Relaxed point defects in BiIn8Ga24P31 (R3m)

Each is one defect in a periodic cell, named by the atoms that it adds and removes. Nearby atoms may have rearranged, and its site needn't be the most stable one. Unless it was free, the lattice is the bulk crystal's, which may come from another functional.

One P vacancy (BiGa24In8P30, charge -3), relaxed in r2SCAN:
63
Lattice="7.9112 4.5675 6.4528 -7.9112 4.5675 6.4528 0 -9.135 6.4528" pbc="T T T"
Bi 0.219 -0.132 2.665
In 0.019 -4.553 3.242
In 3.951 2.259 3.251
P -1.814 -1.152 5.684
P 0.094 2.168 5.706
P -3.925 2.258 5.742
P -0.002 -4.615 5.762
P 3.981 2.338 5.772
In 2.899 -1.583 6.038
Ga -1.952 -5.728 6.432
In -3.922 -2.272 6.456
Ga 0.274 -2.3 6.461
Ga 2.158 0.973 6.533
Ga -1.926 1.114 6.464
In 0.024 4.565 6.472
P 3.852 -2.217 8.71
P -1.862 -5.647 8.845
P 1.944 -5.602 8.837
P -5.781 1.042 8.752
P 5.815 1.127 8.847
P -3.846 4.475 8.768
P -0.021 -2.399 8.875
P -2.062 1.178 8.862
P 2.074 1.247 8.921
P 3.931 4.467 8.86
P -3.948 -2.337 8.967
P 0.005 4.574 8.986
Ga 5.815 -3.362 9.557
In -3.914 -6.849 9.676
Ga -1.966 -3.423 9.697
Ga 2.018 -3.356 9.663
Ga -3.934 -0.084 9.737
Ga 3.921 -0.063 9.682
In 0.018 -0.005 9.673
Ga -1.947 3.435 9.745
Ga 1.959 3.45 9.721
Ga 0.069 -6.696 9.784
Ga 5.807 3.315 9.772
Ga -5.41 3.085 9.887
P -5.819 -3.38 12.025
P 5.827 -3.363 11.995
P -0.009 6.729 12.038
P -2.042 -3.369 12.068
P 2.074 -3.358 12.073
P 3.958 -0.102 12.087
P -3.994 0.111 12.104
P -2.139 3.4 12.12
P 1.868 3.436 12.085
P -0.038 0.016 12.204
Ga -3.915 -4.57 12.868
Ga 3.982 -4.548 12.899
Ga -5.875 -1.117 12.861
Ga -2.073 -1.079 12.874
Ga 1.958 -1.12 12.908
Ga -0.13 2.328 12.878
Ga -1.999 5.653 12.876
Ga 1.988 5.671 12.854
P -1.929 -1.08 15.271
P 1.898 -1.108 15.302
P -0.036 2.2 15.274
Ga -0.027 -2.282 16.117
Ga 1.963 1.148 16.106
In 0.009 0.003 19.224

One P vacancy (BiGa24In8P30, charge +1), loosely relaxed in r2SCAN:
63
Lattice="7.9112 4.5675 6.4528 -7.9112 4.5675 6.4528 0 -9.135 6.4528" pbc="T T T"
Bi 0.172 -0.102 2.635
In -3.943 2.284 3.227
P -1.932 -1.102 5.64
P -0.009 -4.637 5.725
P -0.002 2.228 5.654
P -3.934 2.273 5.741
P 4.018 2.322 5.714
In 3.659 -2.08 6.088
Ga -1.978 1.149 6.51
Ga -5.908 1.151 6.459
Ga -3.957 4.542 6.474
Ga -0.441 -2.562 6.647
Ga 2.021 1.566 6.609
P 3.883 -2.241 8.73
P -1.906 -5.643 8.836
P 1.94 -5.611 8.839
P 5.83 1.126 8.834
P 3.919 4.476 8.84
P -0.036 -2.39 8.915
P -5.778 1.13 8.855
P -2.065 1.19 8.866
P 2.062 1.193 8.898
P -3.873 4.456 8.863
P -3.959 -2.33 8.957
P 0.03 4.584 8.953
Ga 2.03 -3.392 9.633
Ga 3.961 -0.063 9.638
In -7.884 0.018 9.646
Ga 0.034 -6.674 9.719
Ga -2.035 -3.452 9.729
Ga -3.935 -0.084 9.676
In -0.023 0.018 9.677
Ga 5.784 3.312 9.702
Ga -1.902 3.452 9.683
Ga 1.964 3.467 9.701
Ga -5.524 3.202 10.045
P -5.808 -3.364 12.033
P 2.087 -3.36 12.026
P 5.834 -3.375 11.986
P 3.953 -0.118 12.031
P 0.022 6.733 12.036
P -2.08 -3.372 12.096
P -3.964 -0.045 12.051
P -1.923 3.472 12.059
P 1.88 3.471 12.083
P 0.003 -0.004 12.191
In 0.024 -4.493 12.908
Ga 3.971 -4.532 12.9
Ga 5.903 -1.184 12.895
Ga -5.889 -1.142 12.91
Ga -1.99 -1.104 12.898
Ga 1.979 -1.139 12.899
In 3.905 2.243 12.909
Ga -0.034 2.276 12.903
Ga -1.943 5.692 12.899
P -1.883 -1.085 15.273
P 1.91 -1.103 15.285
P -0.005 2.198 15.282
Ga -2.035 1.18 16.011
In -3.933 -2.29 16.093
Ga 0.015 -2.283 16.114
Ga 1.975 1.135 16.112
In 0.032 0.002 19.185

One P vacancy (BiGa24In8P30, charge -1), relaxed in r2SCAN:
63
Lattice="7.9112 4.5675 6.4528 -7.9112 4.5675 6.4528 0 -9.135 6.4528" pbc="T T T"
Bi 0.193 -0.115 2.654
In -3.932 2.271 3.221
P -1.787 -1.168 5.695
P -0.017 2.221 5.659
P -3.938 2.255 5.74
P 4.009 2.296 5.723
P -0.017 -4.598 5.766
In 3.17 -2.034 6.089
In -3.908 -2.284 6.447
Ga 0.328 -2.296 6.511
Ga -1.985 1.073 6.487
Ga 2.008 1.509 6.592
P 3.868 -2.243 8.734
P -1.905 -5.633 8.832
P 1.934 -5.601 8.829
P -5.786 1.139 8.824
P -3.811 4.491 8.767
P -0.029 -2.422 8.895
P 5.832 1.127 8.851
P -2.073 1.179 8.868
P 2.051 1.177 8.894
P 3.944 4.447 8.856
P -3.965 -2.326 8.956
P 0.015 4.559 8.978
Ga 5.859 -3.369 9.561
Ga 0.034 -6.674 9.713
Ga -1.993 -3.416 9.692
Ga 2.006 -3.369 9.668
Ga -3.956 -0.074 9.691
Ga 3.964 -0.078 9.654
In -7.876 0.017 9.706
In -0.033 -0.043 9.679
Ga -1.93 3.428 9.736
Ga 1.971 3.453 9.706
Ga -0.008 6.841 9.666
Ga 5.81 3.306 9.792
Ga -5.412 3.251 9.945
P -5.827 -3.393 12.022
P 5.826 -3.375 11.99
P -0.02 6.71 12.041
P 2.082 -3.371 12.068
P -2.082 -3.338 12.065
P 3.946 -0.104 12.052
P -4.028 0.014 12.069
P -2.09 3.371 12.113
P 1.887 3.438 12.085
P -0.017 0.018 12.201
Ga -3.928 -4.58 12.867
In -0.006 -4.494 12.924
Ga 3.98 -4.55 12.909
Ga -5.944 -1.155 12.87
Ga 5.937 -1.154 12.881
Ga -2.033 -1.061 12.898
Ga 1.968 -1.13 12.907
Ga -0.088 2.314 12.891
Ga -1.975 5.606 12.902
Ga 1.984 5.691 12.889
P -1.902 -1.073 15.279
P 1.899 -1.113 15.295
P -0.016 2.211 15.278
In -3.954 -2.29 16.092
Ga 1.965 1.141 16.103
In 0.006 -0.013 19.205

One P vacancy (BiGa24In8P30, charge -2, atomic moments summing to 0.6 μB), relaxed in r2SCAN:
63
Lattice="7.9112 4.5675 6.4528 -7.9112 4.5675 6.4528 0 -9.135 6.4528" pbc="T T T"
Bi 0.192 -0.119 2.652
In -3.926 2.279 3.222
In 0.02 -4.548 3.252
P -1.808 -1.156 5.689
P 0.056 2.178 5.687
P -3.93 2.26 5.741
P -0.017 -4.601 5.768
P 3.986 2.307 5.753
In 3.055 -1.82 6.083
In -3.917 -2.274 6.457
Ga 0.292 -2.287 6.487
Ga 2.1 1.049 6.498
Ga -1.948 1.103 6.468
P 3.858 -2.222 8.73
P -1.884 -5.638 8.846
P 1.935 -5.604 8.838
P -5.785 1.095 8.799
P 5.818 1.124 8.849
P -3.819 4.494 8.769
P -0.028 -2.406 8.887
P -2.06 1.181 8.863
P 2.069 1.204 8.894
P 3.938 4.458 8.854
P -3.955 -2.323 8.968
P 0.016 4.565 8.979
Ga 5.843 -3.362 9.556
Ga -1.98 -3.416 9.699
Ga 2.005 -3.363 9.665
Ga -3.939 -0.067 9.714
Ga 3.931 -0.062 9.681
In 0.003 -0.019 9.677
Ga -1.932 3.432 9.738
Ga 1.97 3.44 9.7
In -3.955 6.844 9.683
Ga 0.045 -6.687 9.763
Ga 5.801 3.306 9.783
Ga -5.423 3.196 9.893
P -5.819 -3.376 12.026
P 5.819 -3.368 11.991
P -0.01 6.72 12.04
P 2.076 -3.366 12.069
P -2.059 -3.345 12.072
P 3.95 -0.101 12.081
P -4.026 0.088 12.09
P -2.109 3.392 12.116
P 1.88 3.442 12.081
P -0.028 0.022 12.204
Ga -3.919 -4.571 12.865
Ga 3.976 -4.563 12.899
In 0.014 -4.549 12.92
Ga 5.945 -1.157 12.889
Ga -5.919 -1.126 12.873
Ga -2.054 -1.055 12.89
Ga 1.96 -1.126 12.909
Ga -0.104 2.326 12.882
Ga -1.991 5.641 12.885
Ga 1.99 5.688 12.876
P -1.916 -1.072 15.276
P 1.897 -1.107 15.3
P -0.023 2.211 15.274
Ga -0.016 -2.288 16.118
Ga 1.965 1.15 16.105
In 0.007 -0.001 19.2

One Bi vacancy (Ga24In8P31, charge +3), relaxed in r2SCAN:
63
Lattice="7.9112 4.5675 6.4528 -7.9112 4.5675 6.4528 0 -9.135 6.4528" pbc="T T T"
In 0.002 -4.58 3.247
In -3.966 2.293 3.247
P -1.868 -1.077 5.597
P 1.874 -1.091 5.605
P -0.009 2.172 5.606
P -0.005 -4.576 5.744
P -3.966 2.285 5.744
P 3.949 2.281 5.742
Ga -1.982 -5.675 6.433
Ga 1.984 -5.664 6.431
Ga 5.897 1.129 6.436
Ga 1.998 1.155 6.444
Ga 3.927 4.545 6.434
Ga -3.915 4.552 6.43
Ga -0.001 -2.323 6.452
Ga -2.013 1.162 6.451
P -1.947 -5.62 8.825
P 1.954 -5.629 8.82
P -0.003 -2.365 8.831
P -5.842 1.127 8.822
P 5.83 1.113 8.827
P -2.051 1.181 8.83
P 2.048 1.185 8.824
P -3.9 4.509 8.818
P 3.879 4.494 8.826
P -3.957 -2.281 8.954
P 3.951 -2.292 8.956
P -0.014 4.569 8.955
Ga -1.989 -3.373 9.677
Ga 1.982 -3.384 9.676
Ga 5.926 -3.42 9.666
Ga -3.917 -0.031 9.679
In 0.005 0.004 9.683
Ga 3.905 -0.041 9.681
Ga -1.943 3.409 9.677
Ga 1.915 3.407 9.68
Ga 0.003 -6.329 9.831
Ga -5.484 3.17 9.829
Ga 5.469 3.158 9.833
P -2.048 -3.37 12.059
P 2.065 -3.364 12.058
P 5.811 -3.36 12.092
P -5.79 -3.34 12.078
P -3.942 -0.087 12.06
P 3.942 -0.093 12.061
P -1.882 3.472 12.059
P 1.891 3.462 12.061
P -0.007 6.714 12.091
P -0.002 0 12.197
In 0.014 -4.539 12.901
Ga -1.967 -1.136 12.907
Ga 1.968 -1.132 12.914
In -3.926 2.284 12.901
Ga 0.003 2.272 12.914
In 3.945 2.278 12.897
Ga 2.003 5.69 12.884
P -1.883 -1.087 15.292
P 1.896 -1.099 15.301
P -0.006 2.193 15.302
Ga 0.001 -2.291 16.118
Ga 1.982 1.146 16.107
In -3.921 -2.262 16.151
In 0.02 0.014 18.928

One Bi vacancy (Ga24In8P31, charge -3), loosely relaxed in r2SCAN:
63
Lattice="7.9112 4.5675 6.4528 -7.9112 4.5675 6.4528 0 -9.135 6.4528" pbc="T T T"
In 0.08 0.044 1.431
P -1.876 -1.081 5.464
P 1.881 -1.091 5.452
P -0.006 2.177 5.452
P -0.013 -4.58 5.727
P -3.974 2.282 5.725
P 3.974 2.298 5.725
Ga 1.97 1.14 6.343
In -3.91 -2.256 6.412
Ga -0.002 -2.265 6.367
Ga -1.964 1.135 6.367
P -1.946 -5.563 8.802
P 1.911 -5.589 8.826
P -0.009 -2.359 8.785
P -5.792 1.096 8.803
P 5.815 1.145 8.811
P -2.049 1.174 8.785
P 2.063 1.193 8.759
P -3.885 4.452 8.827
P 3.898 4.467 8.81
P -4 -2.309 8.964
P 3.97 -2.29 8.951
P 0.001 4.586 8.953
Ga -0.031 -6.878 9.385
Ga -5.97 3.412 9.388
Ga 6.04 3.489 9.419
Ga 1.995 -3.387 9.647
In 0.021 0.013 9.638
Ga 3.955 -0.019 9.637
Ga -1.937 3.423 9.647
Ga 1.961 3.437 9.637
Ga -2.005 -3.378 9.661
Ga -3.929 -0.047 9.661
Ga -5.97 -3.444 9.827
Ga 5.949 -3.437 9.81
Ga -0.004 6.875 9.81
P 2.05 -3.354 12.041
P 3.931 -0.082 12.037
P 1.893 3.447 12.037
P -1.881 3.456 12.042
P -2.07 -3.376 12.059
P -3.96 -0.103 12.059
P -6.048 -3.491 12.244
P 6.016 -3.466 12.219
P -0.014 -0.007 12.179
P 0.005 6.944 12.221
In 0.004 -4.596 12.855
Ga -4.011 -4.54 12.897
Ga 3.992 -4.514 12.88
Ga -5.939 -1.202 12.897
Ga 5.901 -1.184 12.872
Ga -1.985 -1.145 12.931
Ga 1.969 -1.128 12.925
In -3.98 2.303 12.854
Ga 0.005 2.272 12.925
Ga -1.917 5.718 12.881
Ga 1.925 5.703 12.872
P -1.892 -1.09 15.332
P 1.875 -1.088 15.328
P -0.007 2.171 15.328
In -3.978 -2.294 16.106
In 3.967 -2.287 16.101
In 0.001 4.582 16.103

One Bi vacancy (Ga24In8P31, charge +1), loosely relaxed in r2SCAN:
63
Lattice="7.9112 4.5675 6.4528 -7.9112 4.5675 6.4528 0 -9.135 6.4528" pbc="T T T"
In 0.117 0.045 0.599
P 1.868 -1.08 5.516
P 0 2.165 5.537
P -1.892 -1.09 5.598
P 0.002 -4.583 5.733
P -3.972 2.293 5.734
P 3.957 2.286 5.721
Ga 0.017 -2.31 6.412
Ga 1.988 1.142 6.408
Ga -1.998 1.172 6.412
P -1.922 -5.645 8.796
P 1.948 -5.632 8.804
P 0.004 -2.365 8.804
P 5.834 1.114 8.81
P -5.854 1.166 8.795
P -2.05 1.188 8.804
P 2.051 1.183 8.801
P -3.911 4.504 8.802
P 3.879 4.496 8.813
P -3.984 -2.297 8.985
P 3.982 -2.315 8.965
P -0.018 4.607 8.966
Ga 0.023 -6.677 9.627
Ga -5.829 3.395 9.581
In -3.953 -6.834 9.685
Ga -1.969 -3.396 9.664
Ga 1.981 -3.397 9.666
In -7.893 -0.006 9.682
Ga -3.934 0 9.663
In 0.004 0.005 9.658
Ga 3.913 -0.048 9.662
Ga -1.96 3.417 9.665
Ga 1.912 3.411 9.662
Ga 5.505 3.179 9.802
P -2.042 -3.368 12.044
P 2.079 -3.376 12.05
P -3.944 -0.081 12.043
P 3.941 -0.099 12.045
P -1.889 3.487 12.048
P 1.886 3.455 12.044
P -5.887 -3.4 12.123
P 5.965 -3.431 12.178
P 0.003 0.002 12.174
P 0.012 6.869 12.17
In 0.019 -4.558 12.877
Ga 3.988 -4.565 12.863
Ga -3.945 -4.541 12.868
Ga 5.924 -1.156 12.863
Ga -5.909 -1.148 12.867
Ga -1.964 -1.13 12.892
Ga 1.969 -1.141 12.9
In -3.948 2.3 12.871
Ga -0.007 2.275 12.899
In 3.929 2.266 12.919
Ga -1.961 5.734 12.86
Ga 1.958 5.698 12.864
P -1.872 -1.081 15.284
P 1.9 -1.098 15.29
P -0.001 2.194 15.289
In -3.92 -2.265 16.116
Ga 0.008 -2.227 16.195
Ga -1.923 1.119 16.197
Ga 1.939 1.12 16.175

One Bi vacancy (Ga24In8P31, charge -1), relaxed in r2SCAN:
63
Lattice="7.9112 4.5675 6.4528 -7.9112 4.5675 6.4528 0 -9.135 6.4528" pbc="T T T"
In -0.127 -0.065 0.99
P -1.873 -1.08 5.423
P 1.878 -1.078 5.526
P 0.004 2.169 5.519
P -0.011 -4.58 5.723
P -3.972 2.283 5.722
P 3.968 2.293 5.736
In -3.903 -2.251 6.395
Ga -0.035 -2.274 6.37
Ga -1.986 1.111 6.367
Ga 1.986 1.152 6.412
P -1.879 -5.681 8.819
P 1.962 -5.606 8.794
P -0.011 -2.37 8.781
P 5.79 1.124 8.815
P -5.861 1.214 8.819
P -2.059 1.178 8.78
P 2.048 1.184 8.806
P -3.877 4.506 8.793
P 3.87 4.453 8.816
P -3.98 -2.297 8.949
P 3.975 -2.309 8.981
P -0.013 4.599 8.982
Ga 6.002 3.463 9.355
Ga 0.11 -6.816 9.557
In -0.004 0 9.649
Ga -5.836 3.495 9.572
Ga -1.976 -3.414 9.664
Ga 1.982 -3.391 9.654
Ga -3.944 -0.003 9.664
Ga 3.937 -0.03 9.667
In 7.886 0.022 9.655
Ga -1.946 3.412 9.653
Ga 1.942 3.426 9.668
In 3.962 6.821 9.653
Ga -5.954 -3.436 9.78
Ga 5.988 -3.441 9.776
Ga 0.013 6.91 9.776
P 2.048 -3.361 12.042
P -1.887 3.457 12.041
P -2.074 -3.383 12.053
P -3.969 -0.101 12.052
P 3.942 -0.09 12.062
P 1.891 3.464 12.063
P -6.045 -3.488 12.191
P 5.967 -3.45 12.212
P -0.008 -0.004 12.18
P -0.006 6.898 12.212
In 0 -4.566 12.885
Ga -4.018 -4.541 12.856
Ga 3.954 -4.537 12.9
Ga -5.942 -1.206 12.857
Ga 5.92 -1.169 12.884
Ga -1.978 -1.14 12.903
Ga 1.971 -1.131 12.92
In -3.954 2.286 12.886
Ga 0.006 2.273 12.92
Ga -1.953 5.696 12.9
Ga 1.946 5.717 12.884
P -1.87 -1.078 15.307
P 1.902 -1.083 15.317
P 0.011 2.191 15.316
In -3.928 -2.264 16.126

One Bi vacancy (Ga24In8P31, charge +2, atomic moments summing to 0.4 μB), relaxed in r2SCAN:
63
Lattice="7.9112 4.5675 6.4528 -7.9112 4.5675 6.4528 0 -9.135 6.4528" pbc="T T T"
In 0.036 0.021 0.129
In 0.007 -4.584 3.244
P -1.881 -1.084 5.591
P 1.878 -1.087 5.574
P -0.004 2.171 5.574
P -0.009 -4.582 5.744
P -3.974 2.287 5.743
P 3.959 2.288 5.735
Ga 0.005 -2.316 6.428
Ga -2.006 1.166 6.427
Ga 1.997 1.154 6.423
P -1.946 -5.627 8.808
P 1.96 -5.623 8.807
P -0.002 -2.365 8.812
P -5.847 1.13 8.808
P 5.835 1.112 8.822
P -2.051 1.183 8.812
P 2.048 1.184 8.809
P -3.891 4.512 8.807
P 3.88 4.499 8.821
P -3.972 -2.292 8.969
P 3.971 -2.304 8.959
P -0.012 4.592 8.959
In -3.967 -6.835 9.696
Ga 0.009 -6.451 9.744
Ga -1.98 -3.384 9.67
Ga 1.981 -3.385 9.669
Ga -3.922 -0.021 9.67
In 0.003 0.003 9.67
Ga 3.907 -0.043 9.668
Ga -5.584 3.236 9.743
Ga -1.943 3.409 9.668
Ga 1.915 3.408 9.668
Ga 5.5 3.176 9.804
P -2.047 -3.371 12.05
P 3.94 -0.092 12.05
P 1.889 3.46 12.049
P -5.838 -3.369 12.098
P 2.067 -3.37 12.051
P 5.872 -3.394 12.117
P -3.944 -0.085 12.05
P -1.886 3.477 12.05
P -0.005 6.784 12.116
P -0.001 0.001 12.185
Ga -3.934 -4.561 12.873
Ga 3.951 -4.57 12.88
In 0.014 -4.547 12.889
Ga -5.919 -1.123 12.873
Ga -1.968 -1.135 12.897
Ga 1.968 -1.137 12.903
Ga 5.915 -1.138 12.873
In -3.932 2.288 12.889
Ga -0.001 2.275 12.903
In 3.936 2.273 12.906
Ga -1.985 5.709 12.881
Ga 1.971 5.694 12.873
P -1.877 -1.082 15.285
P 1.895 -1.096 15.291
P -0.003 2.191 15.291
In -3.917 -2.26 16.138
Ga 1.954 1.13 16.143
Ga 0.004 -2.254 16.154
Ga -1.951 1.133 16.154

One Bi vacancy (Ga24In8P31, charge -2, atomic moments summing to 0.6 μB), relaxed in r2SCAN:
63
Lattice="7.9112 4.5675 6.4528 -7.9112 4.5675 6.4528 0 -9.135 6.4528" pbc="T T T"
In -0.025 -0.012 1.211
P -1.876 -1.081 5.445
P 1.878 -1.088 5.474
P -0.005 2.173 5.473
P -0.012 -4.579 5.726
P -3.973 2.283 5.725
P 3.968 2.293 5.732
In -3.906 -2.254 6.405
Ga -0.016 -2.268 6.366
Ga -1.974 1.123 6.365
Ga 1.97 1.14 6.365
P -1.919 -5.615 8.809
P 1.933 -5.603 8.81
P -0.006 -2.364 8.782
P -5.824 1.147 8.809
P 5.799 1.136 8.817
P -2.05 1.178 8.781
P 2.054 1.186 8.774
P -3.888 4.478 8.811
P 3.883 4.456 8.817
P -3.985 -2.3 8.956
P 3.976 -2.304 8.972
P -0.008 4.597 8.974
Ga 6.018 3.475 9.394
Ga 0.033 -6.87 9.451
Ga -5.934 3.465 9.453
In 0.01 0.006 9.644
Ga -1.985 -3.394 9.663
Ga 1.989 -3.394 9.651
Ga -3.932 -0.021 9.662
Ga 3.941 -0.025 9.652
In 7.898 0.02 9.654
Ga -1.946 3.42 9.651
Ga 1.949 3.427 9.652
In 3.965 6.833 9.653
Ga -5.954 -3.436 9.802
Ga 5.981 -3.442 9.799
Ga 0.008 6.903 9.798
P 2.053 -3.361 12.043
P 3.934 -0.087 12.049
P -1.885 3.461 12.043
P 1.89 3.453 12.049
P -2.069 -3.378 12.057
P -3.961 -0.1 12.057
P -6.042 -3.486 12.213
P 6.002 -3.462 12.232
P -0.009 -0.004 12.181
P 0.002 6.931 12.232
In 0.003 -4.584 12.873
Ga -4.012 -4.537 12.877
Ga 3.975 -4.53 12.895
Ga -5.937 -1.202 12.876
Ga 5.909 -1.175 12.879
Ga -1.978 -1.14 12.918
Ga 1.97 -1.132 12.924
In -3.969 2.297 12.871
Ga 0.004 2.274 12.924
Ga -1.937 5.71 12.895
Ga 1.936 5.707 12.879
P -1.881 -1.084 15.322
P 1.892 -1.082 15.323
P 0.008 2.182 15.324
In -3.955 -2.281 16.117

One Ga vacancy (BiGa23In8P31, charge -3), relaxed in r2SCAN:
63
Lattice="7.9112 4.5675 6.4528 -7.9112 4.5675 6.4528 0 -9.135 6.4528" pbc="T T T"
In -0.01 -0.001 0.014
Bi 0.551 -0.283 2.727
P -1.909 -1.092 5.623
P 1.867 -1.058 5.626
P -0.015 2.236 5.646
P 0.001 -4.522 5.717
P -3.98 2.291 5.734
P 3.919 2.267 5.73
Ga -1.957 -5.691 6.432
Ga 1.961 -5.697 6.447
In 3.881 -2.235 6.429
Ga 5.92 1.146 6.447
Ga -1.992 1.154 6.447
Ga 3.948 4.551 6.441
In -3.954 -2.257 6.453
Ga 0.046 -2.22 6.488
Ga -5.94 1.1 6.496
Ga 1.946 1.093 6.495
Ga -3.973 4.575 6.53
P -1.891 -5.635 8.825
P 1.911 -5.629 8.848
P -2.076 1.191 8.838
P 5.848 1.172 8.846
P -5.788 1.259 8.814
P 3.924 4.471 8.832
P -0.023 -2.374 8.877
P 2.073 1.212 8.875
P -4.085 4.391 8.871
P -3.956 -2.318 8.966
P 3.958 -2.283 8.968
P -0.018 4.56 8.977
Ga -4.014 -0.015 9.614
In -7.809 0.069 9.619
Ga -2.057 3.477 9.619
Ga 5.938 3.456 9.639
In -3.964 6.758 9.633
In -3.932 -6.849 9.671
Ga 0.007 -6.842 9.676
Ga -1.988 -3.425 9.694
Ga 1.987 -3.411 9.664
Ga 5.924 -3.422 9.677
In -0.004 0.024 9.661
Ga 3.974 -0.008 9.67
Ga 1.963 3.44 9.681
Ga -0.023 6.836 9.672
P -5.859 -3.371 12.038
P -3.983 -0.067 12.036
P -1.931 3.475 12.038
P -0.007 6.747 12.037
P -2.094 -3.373 12.072
P 2.049 -3.37 12.064
P 5.841 -3.374 12.058
P 3.951 -0.081 12.069
P 1.873 3.453 12.052
P -0.026 0.002 12.195
In -0.024 -4.539 12.921
Ga -2.021 -1.13 12.899
Ga 1.969 -1.132 12.908
Ga -0.037 2.295 12.902
P -1.922 -1.094 15.293
P 1.889 -1.1 15.299
P -0.021 2.209 15.295
Ga 1.968 1.157 16.125

One Ga vacancy (BiGa23In8P31, charge -2, atomic moments summing to 0.6 μB), relaxed in r2SCAN:
63
Lattice="7.9112 4.5675 6.4528 -7.9112 4.5675 6.4528 0 -9.135 6.4528" pbc="T T T"
Bi 0.554 -0.28 2.756
Ga -1.98 -1.15 3.24
In -3.925 2.279 3.226
Ga 0.04 2.317 3.273
P -1.95 -1.091 5.648
P 1.777 -1.022 5.584
P -0.006 -4.531 5.712
P -3.985 2.29 5.738
P -0.035 2.271 5.672
P 3.919 2.273 5.723
In 3.867 -2.222 6.343
Ga -1.955 -5.697 6.441
Ga 3.952 4.547 6.449
Ga 1.956 -5.682 6.459
Ga -0.024 -2.244 6.48
Ga -5.93 1.085 6.503
Ga 5.903 1.148 6.46
Ga -2.006 1.163 6.463
Ga 1.925 1.152 6.477
Ga -3.946 4.572 6.532
P -1.872 -5.662 8.833
P -2.079 1.195 8.847
P -5.787 1.252 8.821
P 3.95 4.465 8.838
P 1.923 -5.627 8.854
P -0.017 -2.371 8.867
P 3.939 -2.273 8.917
P 2.07 1.199 8.856
P 5.852 1.162 8.853
P -4.078 4.402 8.867
P -3.953 -2.331 8.97
P -0.009 4.566 8.986
Ga -4.01 -0.026 9.614
In -7.806 0.055 9.614
Ga -2.052 3.482 9.618
In -3.948 6.766 9.628
Ga -1.979 -3.438 9.69
Ga 1.989 -3.408 9.661
Ga 5.923 -3.419 9.66
In -0.009 0.027 9.662
Ga 3.972 -0.012 9.662
Ga 1.973 3.434 9.672
Ga -0.015 6.841 9.678
P -3.991 -0.069 12.031
P 1.866 3.444 12.045
P -1.928 3.488 12.032
P -5.826 -3.354 12.05
P -2.089 -3.355 12.067
P 2.063 -3.365 12.061
P 5.857 -3.386 12.077
P 3.952 -0.101 12.062
P -0.006 6.723 12.057
P -0.023 0.003 12.193
In -0.022 -4.498 12.934
Ga -2.018 -1.116 12.903
Ga 1.969 -1.133 12.913
Ga -0.04 2.29 12.902
In 3.927 2.283 12.913
P -1.912 -1.09 15.295
P 1.897 -1.107 15.307
P -0.016 2.202 15.297
Ga 1.971 1.147 16.124
In 0.052 -0.025 19.298

One In vacancy (BiGa24In7P31, charge -3), relaxed in r2SCAN:
63
Lattice="7.9112 4.5675 6.4528 -7.9112 4.5675 6.4528 0 -9.135 6.4528" pbc="T T T"
Bi 0.037 0.02 1.771
Ga -1.953 -1.13 3.198
In -3.94 2.282 3.229
In 3.954 2.279 3.229
P -1.892 -1.096 5.611
P 1.908 -1.102 5.621
P 0.002 2.2 5.621
P -0.016 -4.59 5.756
P -3.98 2.277 5.759
P 3.99 2.3 5.755
Ga 0.005 -2.299 6.445
Ga -1.985 1.149 6.444
Ga 2.002 1.153 6.43
In -3.939 -2.278 6.47
P -1.909 -5.612 8.837
P 1.903 -5.628 8.849
P -0.011 -2.377 8.847
P -5.811 1.151 8.836
P -2.063 1.177 8.845
P 2.075 1.196 8.831
P 5.837 1.171 8.835
P -3.92 4.457 8.848
P 3.933 4.466 8.835
P -3.987 -2.304 8.992
P 3.954 -2.283 8.972
P 0.002 4.563 8.969
Ga -0.009 -6.837 9.652
Ga -2.009 -3.412 9.695
Ga 1.994 -3.414 9.676
In -7.902 0.011 9.679
Ga -3.958 -0.037 9.695
In 0.016 0.009 9.675
Ga 3.972 -0.012 9.675
Ga -5.924 3.409 9.652
Ga -1.957 3.431 9.677
Ga 1.976 3.443 9.676
Ga -5.952 -3.44 9.812
Ga 5.926 -3.417 9.789
Ga 0.007 6.837 9.79
P 6.025 -3.456 12.133
P -2.084 -3.386 12.089
P 2.066 -3.367 12.069
P -3.972 -0.116 12.089
P 3.943 -0.085 12.071
P -1.882 3.469 12.07
P 1.901 3.452 12.073
P 0.023 6.944 12.134
P -6.072 -3.508 12.175
P -0.009 -0.007 12.208
In 0.005 -4.553 12.903
Ga -4.055 -4.536 12.893
Ga 4.045 -4.504 12.875
Ga -5.954 -1.247 12.893
Ga -1.988 -1.151 12.943
Ga 5.91 -1.226 12.874
Ga 1.979 -1.138 12.936
In -3.939 2.276 12.904
Ga 0.005 2.28 12.936
Ga 1.896 5.728 12.874
Ga -1.875 5.752 12.874
P -1.882 -1.09 15.332
P 1.886 -1.099 15.326
P -0.005 2.179 15.326
